Relaxed surfaces of FeCo3Al2 (P-3m1)

Miller indices refer to the conventional cell with roughly a = 4.0 Å, c = 4.9 Å. A slab's termination, or an adsorbate's site, needn't be the most stable one. Unless it was free, the lattice is the bulk crystal's, which may come from another functional.

A (01-12) slab (12 Al, 18 Co and 6 Fe atoms, net moment 34.6 μB), relaxed in r2SCAN:
36
Lattice="3.9941 0 0 0 8.4837 0 0 0 24.1839" pbc="T T F"
Al 1.997 2.838 7.045
Co 0 1.405 7.099
Co 0 4.252 7.064
Co 0 7.054 7.087
Al 1.997 8.47 7.06
Fe 1.997 5.648 7.196
Co 1.997 1.399 9.096
Al 0 2.813 9.088
Co 1.997 4.235 9.101
Al 0 5.657 9.094
Co 1.997 7.083 9.079
Fe 0 8.483 9.063
Al 1.997 0.001 11.089
Co 0 1.412 11.067
Fe 1.997 2.815 11.092
Co 0 4.222 11.103
Al 1.997 5.646 11.112
Co 0 7.064 11.088
Co 1.997 1.397 13.096
Al 0 2.816 13.072
Co 1.997 4.239 13.081
Fe 0 5.647 13.092
Co 1.997 7.049 13.117
Al 0 8.461 13.095
Co 0 1.379 15.105
Al 1.997 2.804 15.09
Co 0 4.227 15.083
Al 1.997 5.649 15.096
Co 0 7.063 15.088
Fe 1.997 8.463 15.121
Fe 0 2.814 16.988
Co 1.997 1.407 17.097
Co 1.997 4.21 17.12
Al 0 5.624 17.139
Co 1.997 7.057 17.085
Al 0 8.475 17.124

A (10-10) slab (6 Al, 9 Co and 3 Fe atoms, net moment 18.9 μB), relaxed in r2SCAN:
18
Lattice="3.9941 0 0 0 4.9107 0 0 0 23.364" pbc="T T F"
Al 0 1.425 7.039
Co 0 3.888 7.192
Co 1.997 2.541 8.061
Fe 1.997 0.033 8.208
Co 0 0.787 9.365
Al 0 3.254 9.435
Al 1.997 1.646 10.51
Co 1.997 4.127 10.511
Fe 0 0 11.682
Co 0 2.455 11.682
Co 1.997 0.784 12.853
Al 1.997 3.265 12.854
Al 0 1.656 13.929
Co 0 4.124 13.999
Fe 1.997 4.877 15.156
Co 1.997 2.37 15.303
Co 0 1.022 16.172
Al 0 3.486 16.325
